Relaxed crystal structures

NiCu3 (R-3m), relaxed in r2SCAN:
{"group": "R-3m", "cell": {"a": 2.508, "c": 49.294}, "sites": [["Ni", "6c", 0, 0, 0.3135], ["Cu", "6c", 0, 0, 0.0613], ["Cu", "6c", 0, 0, 0.4368], ["Cu", "6c", 0, 0, 0.1877]]}

Co3Ni (I4/mmm), relaxed in r2SCAN:
{"group": "I4/mmm", "cell": {"a": 3.511, "c": 13.87}, "sites": [["Ni", "4e", 0, 0, 0.1256], ["Co", "4e", 0, 0, 0.3748], ["Co", "4c", 0, 0.5, 0], ["Co", "4d", 0, 0.5, 0.25]]}
